Relaxed structures: CsAgAu2Se2

One point defect at a time was put into CsAgAu2Se2: Au-on-Ag antisite; Cs vacancy; Au-on-Cs antisite. The perfect cell has 36 atoms. Its lattice was held, and the atoms relaxed.

A neutral Au-on-Ag antisite in CsAgAu2Se2 (C2/m), 36-atom cell, relaxed in r2SCAN:
{"group": "C2/m", "cell": {"a": 10.166, "b": 19.501, "c": 11.764, "beta": 95.16}, "sites": [["Ag", "2d", 0, 0.5, 0.5], ["Ag", "4g", 0, 0.1683, 0], ["Ag", "4h", 0, 0.1666, 0.5], ["Au", "2b", 0, 0.5, 0], ["Au", "4e", 0.25, 0.25, 0], ["Au", "4f", 0.25, 0.25, 0.5], ["Au", "8j", 0.244, 0.0846, 0.9955], ["Au", "8j", 0.2495, 0.4167, 0.4996], ["Cs", "4i", 0.001, 0, 0.2499], ["Cs", "8j", 0.0012, 0.3348, 0.248], ["Se", "4i", 0.169, 0.5, 0.3539], ["Se", "4i", 0.1694, 0.5, 0.863], ["Se", "8j", 0.1658, 0.1692, 0.8513], ["Se", "8j", 0.1697, 0.1665, 0.3547]]}

A neutral Au-on-Ag antisite in CsAgAu2Se2 (C2/m), 36-atom cell, relaxed in PBEsol:
{"group": "C2/m", "cell": {"a": 10.046, "b": 18.706, "c": 11.757, "beta": 94.11}, "sites": [["Ag", "2d", 0, 0.5, 0.5], ["Ag", "4g", 0, 0.1674, 0], ["Ag", "4h", 0, 0.1667, 0.5], ["Au", "2b", 0, 0.5, 0], ["Au", "4e", 0.25, 0.25, 0], ["Au", "4f", 0.25, 0.25, 0.5], ["Au", "8j", 0.2465, 0.084, 0.997], ["Au", "8j", 0.2499, 0.4166, 0.5001], ["Cs", "4i", 0.0004, 0, 0.2493], ["Cs", "8j", 0.0011, 0.3342, 0.2485], ["Se", "4i", 0.1662, 0.5, 0.8565], ["Se", "4i", 0.1674, 0.5, 0.3515], ["Se", "8j", 0.165, 0.1683, 0.8495], ["Se", "8j", 0.1673, 0.1667, 0.3514]]}

A neutral Cs vacancy in CsAgAu2Se2 (C2/m), 36-atom cell, relaxed in r2SCAN:
{"group": "C2/m", "cell": {"a": 10.166, "b": 19.501, "c": 11.764, "beta": 95.16}, "sites": [["Ag", "4i", 0.0008, 0.5, 0.2475], ["Ag", "8j", 0.0008, 0.1657, 0.7519], ["Au", "8j", 0.2489, 0.4166, 0.7514], ["Au", "8j", 0.2497, 0.2501, 0.7517], ["Au", "8j", 0.2497, 0.4164, 0.2505], ["Cs", "2c", 0, 0, 0.5], ["Cs", "4g", 0, 0.3342, 0], ["Cs", "4h", 0, 0.334, 0.5], ["Se", "4i", 0.168, 0.5, 0.6064], ["Se", "4i", 0.1735, 0.5, 0.1053], ["Se", "8j", 0.1686, 0.1672, 0.6052], ["Se", "8j", 0.1688, 0.1664, 0.1043]]}

A neutral Cs vacancy in CsAgAu2Se2 (C2/m), 36-atom cell, relaxed in PBEsol:
{"group": "C2/m", "cell": {"a": 10.046, "b": 18.706, "c": 11.757, "beta": 94.11}, "sites": [["Ag", "4i", 0.0003, 0.5, 0.2472], ["Ag", "8j", 0.0012, 0.1659, 0.7525], ["Au", "8j", 0.2493, 0.4161, 0.2499], ["Au", "8j", 0.2496, 0.417, 0.7512], ["Au", "8j", 0.2499, 0.2508, 0.7531], ["Cs", "2c", 0, 0, 0.5], ["Cs", "4g", 0, 0.3338, 0], ["Cs", "4h", 0, 0.3338, 0.5], ["Se", "4i", 0.1656, 0.5, 0.6026], ["Se", "4i", 0.1711, 0.5, 0.102], ["Se", "8j", 0.166, 0.1652, 0.1003], ["Se", "8j", 0.1671, 0.168, 0.603]]}

A neutral Au-on-Cs antisite in CsAgAu2Se2 (C2/m), 36-atom cell, relaxed in r2SCAN:
{"group": "C2/m", "cell": {"a": 10.166, "b": 19.501, "c": 11.764, "beta": 95.16}, "sites": [["Ag", "4i", 0.0878, 0.5, 0.3033], ["Ag", "8j", 0.0103, 0.1673, 0.2563], ["Au", "2a", 0, 0, 0], ["Au", "8j", 0.2124, 0.0766, 0.7815], ["Au", "8j", 0.2325, 0.4144, 0.7561], ["Au", "8j", 0.2479, 0.2594, 0.2485], ["Cs", "2c", 0, 0, 0.5], ["Cs", "4g", 0, 0.3422, 0], ["Cs", "4h", 0, 0.3244, 0.5], ["Se", "4i", 0.1378, 0.5, 0.6221], ["Se", "4i", 0.2293, 0, 0.9484], ["Se", "8j", 0.175, 0.1722, 0.1094], ["Se", "8j", 0.1767, 0.152, 0.6133]]}

A neutral Au-on-Cs antisite in CsAgAu2Se2 (C2/m), 36-atom cell, relaxed in PBEsol:
{"group": "C2/m", "cell": {"a": 10.046, "b": 18.706, "c": 11.757, "beta": 94.11}, "sites": [["Ag", "4i", 0.0855, 0.5, 0.3063], ["Ag", "8j", 0.0111, 0.1682, 0.2555], ["Au", "2a", 0, 0, 0], ["Au", "8j", 0.2152, 0.0784, 0.7811], ["Au", "8j", 0.2354, 0.416, 0.7557], ["Au", "8j", 0.2494, 0.2578, 0.2446], ["Cs", "2c", 0, 0, 0.5], ["Cs", "4g", 0, 0.3429, 0], ["Cs", "4h", 0, 0.3242, 0.5], ["Se", "4i", 0.1386, 0.5, 0.6154], ["Se", "4i", 0.2316, 0, 0.9488], ["Se", "8j", 0.1721, 0.1697, 0.1039], ["Se", "8j", 0.1744, 0.1543, 0.6112]]}
